Relaxed crystal structures

NaNi2S2 (P-3m1), relaxed in r2SCAN:
{"group": "P-3m1", "cell": {"a": 3.614, "c": 6.888}, "sites": [["Na", "1a", 0, 0, 0], ["Ni", "2d", "1/3", "2/3", 0.3904], ["S", "2d", "1/3", "2/3", 0.7214]]}

NaNi2Se2 (P-3m1), relaxed in r2SCAN:
{"group": "P-3m1", "cell": {"a": 3.782, "c": 7.363}, "sites": [["Na", "1a", 0, 0, 0], ["Ni", "2d", "1/3", "2/3", 0.3986], ["Se", "2d", "1/3", "2/3", 0.7279]]}

NaNi2Se2 (P-3m1), no spin, relaxed in r2SCAN:
{"group": "P-3m1", "cell": {"a": 3.764, "c": 7.294}, "sites": [["Na", "1a", 0, 0, 0], ["Ni", "2d", "1/3", "2/3", 0.3984], ["Se", "2d", "1/3", "2/3", 0.7243]]}

LiNi2Se2 (P-3m1), relaxed in r2SCAN:
{"group": "P-3m1", "cell": {"a": 3.726, "c": 6.755}, "sites": [["Li", "1a", 0, 0, 0], ["Ni", "2d", "1/3", "2/3", 0.3909], ["Se", "2d", "1/3", "2/3", 0.7447]]}

LiNi2S2 (P-3m1), relaxed in r2SCAN:
{"group": "P-3m1", "cell": {"a": 3.668, "c": 6.077}, "sites": [["Li", "1a", 0, 0, 0], ["Ni", "2d", "1/3", "2/3", 0.3665], ["S", "2d", "1/3", "2/3", 0.7386]]}

KNi2S2 (P-3m1), relaxed in r2SCAN:
{"group": "P-3m1", "cell": {"a": 3.686, "c": 7.465}, "sites": [["K", "1a", 0, 0, 0], ["Ni", "2d", "1/3", "2/3", 0.3956], ["S", "2d", "1/3", "2/3", 0.6966]]}
